Relaxed structures: P42/mnm RuO2(100) on P63/mmc Ti2AlC(0001)

6 cells of RuO2(100) on 10 of Ti2AlC(0001), with [01-1] along [1-100]; the film is strained by −0.2% and −3.1% in the plane and +2.4% along its normal. The learned potential PET-MAD placed the film on the substrate, for up to three pairs of terminations. DFT then relaxed up to 6 Å on each side of the interface, with the rest of the substrate held and the rest of the film rigid, and the same atoms of each slab alone.

The interface (20 Al, 20 C, 72 O, 36 Ru and 40 Ti atoms), relaxed in r2SCAN+rVV10:
188
Lattice="0 5.2862 0 -15.26 0 0 0 0 40.32" pbc="T T F"
Al -15.254 1.76 7.175
Al -12.202 1.76 7.175
Al -9.15 1.76 7.175
Al -6.098 1.76 7.175
Al -3.046 1.76 7.175
Al -13.728 4.403 7.175
Al -10.676 4.403 7.175
Al -7.624 4.403 7.175
Al -4.572 4.403 7.175
Al -1.52 4.403 7.175
Ti -13.733 0.881 9.408
Ti -10.681 0.881 9.408
Ti -7.629 0.881 9.408
Ti -4.577 0.881 9.408
Ti -1.525 0.881 9.408
Ti -12.207 3.524 9.408
Ti -9.155 3.524 9.408
Ti -6.103 3.524 9.408
Ti -3.051 3.524 9.408
Ti 0.001 3.524 9.408
C -13.733 2.642 10.571
C -10.681 2.642 10.571
C -7.629 2.642 10.571
C -4.577 2.642 10.571
C -1.525 2.642 10.571
C -12.207 5.285 10.571
C -9.155 5.285 10.571
C -6.103 5.285 10.571
C -3.051 5.285 10.571
C 0.001 5.285 10.571
Ti -12.207 1.762 11.718
Ti -9.155 1.762 11.718
Ti -6.103 1.762 11.718
Ti -3.051 1.762 11.718
Ti 0.001 1.762 11.718
Ti -13.733 4.405 11.718
Ti -10.681 4.405 11.718
Ti -7.629 4.405 11.718
Ti -4.577 4.405 11.718
Ti -1.525 4.405 11.718
Al -13.734 0.881 13.966
Al -10.682 0.881 13.966
Al -7.63 0.881 13.966
Al -4.578 0.881 13.966
Al -1.526 0.881 13.966
Al -12.208 3.524 13.966
Al -9.156 3.524 13.966
Al -6.104 3.524 13.966
Al -3.052 3.524 13.966
Al 0 3.524 13.966
Ti -15.242 1.736 16.136
Ti -3.073 1.745 16.177
Ti -13.69 4.416 16.169
Ti -4.59 4.401 16.229
Ti -1.545 4.38 16.209
Ti -12.205 1.763 16.265
Ti -9.146 1.788 16.323
Ti -6.099 1.789 16.3
Ti -10.673 4.446 16.305
Ti -7.649 4.438 16.254
C -13.734 2.627 17.306
C -1.551 2.61 17.295
C -10.691 2.683 17.302
C -15.256 5.256 17.264
C -3.038 5.252 17.314
C -12.216 0.027 17.428
C -6.093 0.027 17.382
C -7.614 2.695 17.397
C -4.557 2.657 17.396
C -9.164 0.065 17.462
Ti -15.238 3.428 18.433
Ti -1.481 0.925 18.487
Ti -13.836 0.788 18.607
Ti -4.457 0.86 18.598
Ti -12.344 3.584 18.641
Ti -9.168 3.612 18.639
Ti -7.573 0.875 18.676
Ti -10.778 1.008 18.714
Ti -3.069 3.449 18.669
Ti -6.062 3.597 18.651
O -2.845 1.625 19.601
O -15.233 1.708 19.607
O -13.974 4.332 19.587
O -7.501 4.514 19.599
O -4.578 4.513 19.698
O -11.128 2.752 19.856
Ru -10.38 4.579 20.809
Ru -2.787 5.018 20.824
Ru -5.652 1.5 20.94
Ru -8.018 3.104 20.903
Ru -0.308 3.383 20.922
Ru -12.649 1.452 20.977
O -6.105 3.161 21.563
O -11 1.008 21.72
O -13.719 2.932 21.699
O -1.03 4.958 21.687
O -3.827 1.189 21.804
O -8.722 4.714 21.817
O -13.711 0.376 22.192
O -1.135 2.202 22.189
O -3.518 3.853 22.196
O -6.226 0.319 22.273
O -8.676 2.046 22.308
O -11.278 3.767 22.323
Ru -0.251 0.625 23.121
Ru -2.869 2.263 23.076
Ru -13.023 4.035 23.121
Ru -5.33 4.082 23.13
Ru -7.93 0.487 23.197
Ru -10.436 2.222 23.179
O -2.036 0.71 23.99
O -12.245 2.419 24.007
O -4.614 2.481 24.009
O -7.097 4.179 24.014
O -14.795 4.265 23.976
O -9.676 0.668 24.081
O -2.072 3.326 24.518
O -4.574 5.115 24.542
O -14.76 1.607 24.56
O -7.138 1.551 24.575
O -9.699 3.319 24.561
O -12.243 5.071 24.551
Ru -13.008 1.392 25.434
Ru -5.367 1.402 25.429
Ru -7.915 3.148 25.431
Ru -0.295 3.174 25.417
Ru -10.476 4.899 25.441
Ru -2.824 4.92 25.411
O -11.233 1.225 26.297
O -3.603 1.225 26.297
O -13.776 2.987 26.297
O -6.146 2.987 26.297
O -8.69 4.749 26.297
O -1.06 4.749 26.297
O -13.779 0.344 26.838
O -6.149 0.344 26.838
O -8.692 2.106 26.838
O -1.062 2.106 26.838
O -11.235 3.869 26.838
O -3.605 3.869 26.838
Ru -7.912 0.515 27.712
Ru -0.282 0.515 27.712
Ru -10.455 2.277 27.712
Ru -2.825 2.277 27.712
Ru -12.999 4.039 27.712
Ru -5.369 4.039 27.712
O -9.684 0.684 28.569
O -2.054 0.684 28.569
O -12.228 2.447 28.569
O -4.598 2.447 28.569
O -14.771 4.209 28.569
O -7.141 4.209 28.569
O -14.771 1.567 29.145
O -7.141 1.567 29.145
O -9.685 3.329 29.145
O -2.055 3.329 29.145
O -12.228 5.091 29.145
O -4.598 5.091 29.145
Ru -12.995 1.406 30.008
Ru -5.365 1.406 30.008
Ru -7.908 3.168 30.008
Ru -0.278 3.168 30.008
Ru -10.451 4.93 30.008
Ru -2.821 4.93 30.008
O -11.216 1.246 30.862
O -3.586 1.246 30.862
O -13.759 3.008 30.862
O -6.129 3.008 30.862
O -8.672 4.77 30.862
O -1.042 4.77 30.862
O -13.747 0.377 31.463
O -6.117 0.377 31.463
O -8.661 2.139 31.463
O -1.03 2.139 31.463
O -11.204 3.902 31.463
O -3.574 3.902 31.463
Ru -7.953 0.462 32.301
Ru -0.323 0.462 32.301
Ru -10.496 2.224 32.301
Ru -2.866 2.224 32.301
Ru -13.04 3.986 32.301
Ru -5.41 3.986 32.301
O -9.568 0.852 33.216
O -1.938 0.852 33.216
O -12.111 2.614 33.216
O -4.481 2.614 33.216
O -14.654 4.376 33.216
O -7.024 4.376 33.216

The strained slab of P42/mnm RuO2(100) alone (72 O and 36 Ru atoms), relaxed in r2SCAN+rVV10:
108
Lattice="0 5.2862 0 -15.26 0 0 0 0 26.88" pbc="T T F"
O -15.006 1.632 6.773
O -7.376 1.632 6.773
O -9.919 3.394 6.773
O -2.289 3.394 6.773
O -12.463 5.156 6.773
O -4.833 5.156 6.773
Ru -13.413 1.213 7.715
Ru -5.783 1.213 7.714
Ru -8.326 2.975 7.715
Ru -0.696 2.975 7.715
Ru -10.869 4.737 7.715
Ru -3.239 4.737 7.715
O -11.574 1.132 8.55
O -3.944 1.132 8.55
O -14.117 2.894 8.55
O -6.487 2.894 8.55
O -9.03 4.656 8.55
O -1.4 4.656 8.55
O -14.133 0.236 9.154
O -6.503 0.236 9.154
O -9.046 1.998 9.154
O -1.416 1.998 9.154
O -11.59 3.76 9.154
O -3.96 3.76 9.154
Ru -8.281 0.396 10.005
Ru -0.651 0.396 10.005
Ru -10.824 2.158 10.005
Ru -3.194 2.158 10.005
Ru -13.367 3.92 10.005
Ru -5.737 3.92 10.005
O -10.065 0.549 10.862
O -2.434 0.549 10.862
O -12.608 2.311 10.862
O -4.978 2.311 10.862
O -15.151 4.073 10.862
O -7.521 4.073 10.862
O -15.152 1.427 11.44
O -7.522 1.427 11.44
O -10.066 3.189 11.44
O -2.436 3.189 11.44
O -12.609 4.951 11.44
O -4.979 4.951 11.44
Ru -13.38 1.259 12.302
Ru -5.75 1.259 12.302
Ru -8.293 3.021 12.302
Ru -0.663 3.021 12.302
Ru -10.837 4.783 12.302
Ru -3.207 4.783 12.302
O -11.605 1.093 13.167
O -3.975 1.093 13.167
O -14.149 2.855 13.167
O -6.519 2.855 13.167
O -9.062 4.617 13.167
O -1.432 4.617 13.167
O -14.151 0.213 13.708
O -6.521 0.213 13.708
O -9.064 1.975 13.708
O -1.434 1.975 13.708
O -11.608 3.737 13.708
O -3.978 3.737 13.708
Ru -8.284 0.384 14.583
Ru -0.654 0.384 14.583
Ru -10.828 2.146 14.583
Ru -3.198 2.146 14.583
Ru -13.371 3.908 14.583
Ru -5.741 3.908 14.583
O -10.057 0.553 15.439
O -2.427 0.553 15.439
O -12.6 2.315 15.439
O -4.97 2.315 15.439
O -15.143 4.077 15.439
O -7.513 4.077 15.439
O -15.144 1.436 16.016
O -7.514 1.436 16.016
O -10.057 3.198 16.016
O -2.427 3.198 16.016
O -12.6 4.96 16.016
O -4.97 4.96 16.016
Ru -13.367 1.274 16.879
Ru -5.737 1.274 16.879
Ru -8.28 3.036 16.879
Ru -0.65 3.036 16.879
Ru -10.823 4.798 16.879
Ru -3.193 4.798 16.879
O -11.588 1.115 17.733
O -3.958 1.115 17.733
O -14.131 2.877 17.733
O -6.501 2.877 17.733
O -9.045 4.639 17.733
O -1.415 4.639 17.733
O -14.12 0.246 18.333
O -6.489 0.246 18.333
O -9.033 2.008 18.333
O -1.403 2.008 18.333
O -11.576 3.77 18.333
O -3.946 3.77 18.333
Ru -8.325 0.33 19.172
Ru -0.695 0.33 19.172
Ru -10.869 2.092 19.172
Ru -3.239 2.092 19.172
Ru -13.412 3.854 19.172
Ru -5.782 3.854 19.172
O -9.94 0.72 20.087
O -2.31 0.72 20.087
O -12.483 2.482 20.087
O -4.853 2.482 20.087
O -15.027 4.245 20.087
O -7.396 4.245 20.087
